Relaxed surfaces of TiTaMo (I4mm)

Miller indices refer to the conventional cell with roughly a = 3.2 Å, c = 9.7 Å. A slab's termination, or an adsorbate's site, needn't be the most stable one. Unless it was free, the lattice is the bulk crystal's, which may come from another functional.

A (110) slab (4 Mo, 4 Ta and 4 Ti atoms), relaxed in r2SCAN:
12
Lattice="4.5622 0 0 -2.2811 4.8211 0 0 0 21.7433" pbc="T T F"
Mo 2.281 4.753 7.515
Ti 2.281 1.455 7.582
Ta 0 3.328 7.603
Ti 0 1.49 9.718
Ta 2.281 3.269 9.723
Mo 0 4.796 9.736
Ti 2.281 1.49 12.025
Ta 0 3.269 12.02
Mo 2.281 4.796 12.007
Ta 2.281 3.328 14.141
Ti 0 1.455 14.162
Mo 0 4.753 14.228

A (110) slab with H2O added as an adsorbate (2 H, 12 Mo, 1 O, 12 Ta and 12 Ti atoms), relaxed in r2SCAN with the first 18 atoms held:
39
Lattice="-6.8433 4.8211 0 -6.8433 -4.8211 0 0 0 21.7433" pbc="T T F"
Mo -9.124 -0.068 6.265
Mo -4.562 -0.068 6.265
Ti -11.406 1.455 6.332
Ti -6.843 1.455 6.332
Ti -2.281 1.455 6.332
Mo -6.843 4.753 6.265
Ta -11.406 -1.493 6.353
Ta -6.843 -1.493 6.353
Ta -2.281 -1.493 6.353
Ti -6.843 -3.331 8.468
Ta -9.124 -1.552 8.473
Ta -4.562 -1.552 8.473
Mo -11.406 -0.025 8.486
Mo -6.843 -0.025 8.486
Mo -2.281 -0.025 8.486
Ti -9.124 1.49 8.468
Ti -4.562 1.49 8.468
Ta -6.843 3.269 8.473
Mo -6.842 4.796 10.739
Ta -11.41 -1.556 10.765
Ta -6.832 -1.543 10.773
Ta -2.287 -1.545 10.789
Mo -9.119 -0.027 10.763
Mo -4.567 -0.02 10.758
Ti -11.403 1.489 10.797
Ti -6.847 1.489 10.765
Ti -2.265 1.493 10.768
Ti -6.832 -3.359 12.897
Ta -9.113 -1.505 12.897
Ta -4.568 -1.457 12.94
Ti -4.578 1.463 12.914
Ta -6.876 3.323 12.889
Mo -11.444 -0.164 12.965
Mo -6.837 -0.058 13
Mo -2.225 0.042 12.956
Ti -9.124 1.432 12.968
O -10.216 2.325 14.789
H -2.821 -1.889 15.313
H -10.692 1.7 15.363

A (110) slab with H2O added as an adsorbate (2 H, 12 Mo, 1 O, 12 Ta and 12 Ti atoms), relaxed in r2SCAN with the first 18 atoms held:
39
Lattice="-6.8433 4.8211 0 -6.8433 -4.8211 0 0 0 21.7433" pbc="T T F"
Mo -9.124 -0.068 6.265
Mo -4.562 -0.068 6.265
Ti -11.406 1.455 6.332
Ti -6.843 1.455 6.332
Ti -2.281 1.455 6.332
Mo -6.843 4.753 6.265
Ta -11.406 -1.493 6.353
Ta -6.843 -1.493 6.353
Ta -2.281 -1.493 6.353
Ti -6.843 -3.331 8.468
Ta -9.124 -1.552 8.473
Ta -4.562 -1.552 8.473
Mo -11.406 -0.025 8.486
Mo -6.843 -0.025 8.486
Mo -2.281 -0.025 8.486
Ti -9.124 1.49 8.468
Ti -4.562 1.49 8.468
Ta -6.843 3.269 8.473
Ta -11.407 -1.543 10.791
Ta -6.842 -1.54 10.765
Ta -2.282 -1.538 10.767
Mo -9.121 -0.013 10.751
Mo -4.56 -0.009 10.759
Ti -11.405 1.498 10.767
Ti -6.841 1.496 10.781
Ti -2.282 1.497 10.783
Mo -6.849 4.809 10.752
Ti -6.846 -3.334 12.922
Ta -9.133 -1.451 12.882
Ta -4.569 -1.481 12.875
Ti -9.113 1.485 12.92
Ta -6.843 3.369 12.879
Mo -6.859 -0.074 12.977
Mo -2.265 -0.066 12.986
Mo -11.405 0.016 12.958
Ti -4.558 1.446 13.067
O -4.634 1.837 15.235
H -4.825 2.788 15.338
H -5.332 1.345 15.689

A (110) slab with H2O added as an adsorbate (2 H, 12 Mo, 1 O, 12 Ta and 12 Ti atoms), relaxed in r2SCAN with the first 18 atoms held:
39
Lattice="-6.8433 4.8211 0 -6.8433 -4.8211 0 0 0 21.7433" pbc="T T F"
Mo -9.124 -0.068 6.265
Mo -4.562 -0.068 6.265
Ti -11.406 1.455 6.332
Ti -6.843 1.455 6.332
Ti -2.281 1.455 6.332
Mo -6.843 4.753 6.265
Ta -11.406 -1.493 6.353
Ta -6.843 -1.493 6.353
Ta -2.281 -1.493 6.353
Ti -6.843 -3.331 8.468
Ta -9.124 -1.552 8.473
Ta -4.562 -1.552 8.473
Mo -11.406 -0.025 8.486
Mo -6.843 -0.025 8.486
Mo -2.281 -0.025 8.486
Ti -9.124 1.49 8.468
Ti -4.562 1.49 8.468
Ta -6.843 3.269 8.473
Mo -4.56 -0.033 10.75
Ta -11.406 -1.564 10.761
Ta -6.826 -1.553 10.774
Ta -2.298 -1.555 10.775
Mo -9.119 -0.038 10.753
Ti -11.406 1.479 10.796
Ti -6.846 1.481 10.762
Ti -2.281 1.48 10.761
Mo -6.853 4.782 10.756
Ti -6.852 -3.401 12.876
Ta -9.104 -1.518 12.902
Ti -9.124 1.426 12.886
Ti -4.567 1.439 12.886
Ta -6.85 3.299 12.905
Ta -4.555 -1.474 13.039
Mo -11.406 -0.151 12.957
Mo -6.861 -0.051 12.969
Mo -2.277 -0.066 12.98
H -4.852 -2.964 15.349
O -4.757 -1.997 15.27
H -5.546 -1.593 15.659

A (110) slab with NH3 added as an adsorbate (3 H, 12 Mo, 1 N, 12 Ta and 12 Ti atoms), relaxed in r2SCAN with the first 18 atoms held:
40
Lattice="-6.8433 4.8211 0 -6.8433 -4.8211 0 0 0 21.7433" pbc="T T F"
Mo -9.124 -0.068 6.265
Mo -4.562 -0.068 6.265
Ti -11.406 1.455 6.332
Ti -6.843 1.455 6.332
Ti -2.281 1.455 6.332
Mo -6.843 4.753 6.265
Ta -11.406 -1.493 6.353
Ta -6.843 -1.493 6.353
Ta -2.281 -1.493 6.353
Ti -6.843 -3.331 8.468
Ta -9.124 -1.552 8.473
Ta -4.562 -1.552 8.473
Mo -11.406 -0.025 8.486
Mo -6.843 -0.025 8.486
Mo -2.281 -0.025 8.486
Ti -9.124 1.49 8.468
Ti -4.562 1.49 8.468
Ta -6.843 3.269 8.473
Ta -11.405 -1.568 10.76
Ta -6.825 -1.557 10.775
Ta -2.3 -1.557 10.774
Mo -9.115 -0.044 10.755
Mo -4.562 -0.041 10.753
Ti -11.406 1.47 10.789
Ti -6.844 1.476 10.758
Ti -2.281 1.476 10.757
Mo -6.853 4.777 10.755
Ti -6.846 -3.398 12.876
Ta -9.112 -1.528 12.906
Ti -9.123 1.424 12.876
Ti -4.562 1.426 12.876
Ta -6.855 3.293 12.905
Mo -11.405 -0.144 12.95
Mo -6.855 -0.072 12.977
Mo -2.271 -0.073 12.978
Ta -4.562 -1.485 13.093
N -4.562 -1.796 15.402
H -4.299 -2.746 15.653
H -5.49 -1.617 15.774
H -3.915 -1.153 15.848

A (110) slab with NH3 added as an adsorbate (3 H, 12 Mo, 1 N, 12 Ta and 12 Ti atoms), relaxed in r2SCAN with the first 18 atoms held:
40
Lattice="-6.8433 4.8211 0 -6.8433 -4.8211 0 0 0 21.7433" pbc="T T F"
Mo -9.124 -0.068 6.265
Mo -4.562 -0.068 6.265
Ti -11.406 1.455 6.332
Ti -6.843 1.455 6.332
Ti -2.281 1.455 6.332
Mo -6.843 4.753 6.265
Ta -11.406 -1.493 6.353
Ta -6.843 -1.493 6.353
Ta -2.281 -1.493 6.353
Ti -6.843 -3.331 8.468
Ta -9.124 -1.552 8.473
Ta -4.562 -1.552 8.473
Mo -11.406 -0.025 8.486
Mo -6.843 -0.025 8.486
Mo -2.281 -0.025 8.486
Ti -9.124 1.49 8.468
Ti -4.562 1.49 8.468
Ta -6.843 3.269 8.473
Ta -11.409 -1.536 10.764
Ta -6.843 -1.541 10.791
Ta -2.278 -1.536 10.764
Mo -9.129 -0.012 10.752
Mo -4.557 -0.012 10.751
Ti -11.404 1.497 10.783
Ti -6.843 1.497 10.766
Ti -2.283 1.497 10.785
Mo -6.843 4.819 10.764
Ta -9.124 -1.454 12.88
Ta -4.564 -1.457 12.88
Ti -9.129 1.49 12.92
Ti -4.554 1.489 12.922
Ta -6.842 3.35 12.866
Mo -11.386 -0.057 12.985
Mo -2.303 -0.062 12.985
Mo -6.842 0.003 12.952
Ti -6.842 -3.365 13.122
N -6.845 -3.159 15.377
H -6.693 -2.192 15.653
H -6.119 -3.732 15.797
H -7.736 -3.46 15.762

A (110) slab with NH3 added as an adsorbate (3 H, 12 Mo, 1 N, 12 Ta and 12 Ti atoms), relaxed in r2SCAN with the first 18 atoms held:
40
Lattice="-6.8433 4.8211 0 -6.8433 -4.8211 0 0 0 21.7433" pbc="T T F"
Mo -9.124 -0.068 6.265
Mo -4.562 -0.068 6.265
Ti -11.406 1.455 6.332
Ti -6.843 1.455 6.332
Ti -2.281 1.455 6.332
Mo -6.843 4.753 6.265
Ta -11.406 -1.493 6.353
Ta -6.843 -1.493 6.353
Ta -2.281 -1.493 6.353
Ti -6.843 -3.331 8.468
Ta -9.124 -1.552 8.473
Ta -4.562 -1.552 8.473
Mo -11.406 -0.025 8.486
Mo -6.843 -0.025 8.486
Mo -2.281 -0.025 8.486
Ti -9.124 1.49 8.468
Ti -4.562 1.49 8.468
Ta -6.843 3.269 8.473
Ta -2.282 -1.559 10.742
Ta -11.422 -1.539 10.771
Ta -6.827 -1.539 10.772
Mo -9.124 -0.009 10.75
Mo -4.534 -0.023 10.773
Ti -11.406 1.496 10.767
Ti -6.843 1.496 10.766
Ti -2.282 1.504 10.785
Mo -6.873 4.798 10.774
Ti -6.813 -3.338 12.896
Ta -9.125 -1.457 12.858
Ta -4.54 -1.491 12.894
Ti -9.123 1.497 12.89
Ti -4.593 1.483 12.895
Ta -6.864 3.329 12.892
Mo -11.401 -0.049 12.983
Mo -6.847 -0.05 12.986
Mo -2.284 -0.07 13.168
N -2.264 0.263 15.454
H -1.875 1.156 15.737
H -3.213 0.209 15.807
H -1.726 -0.474 15.895
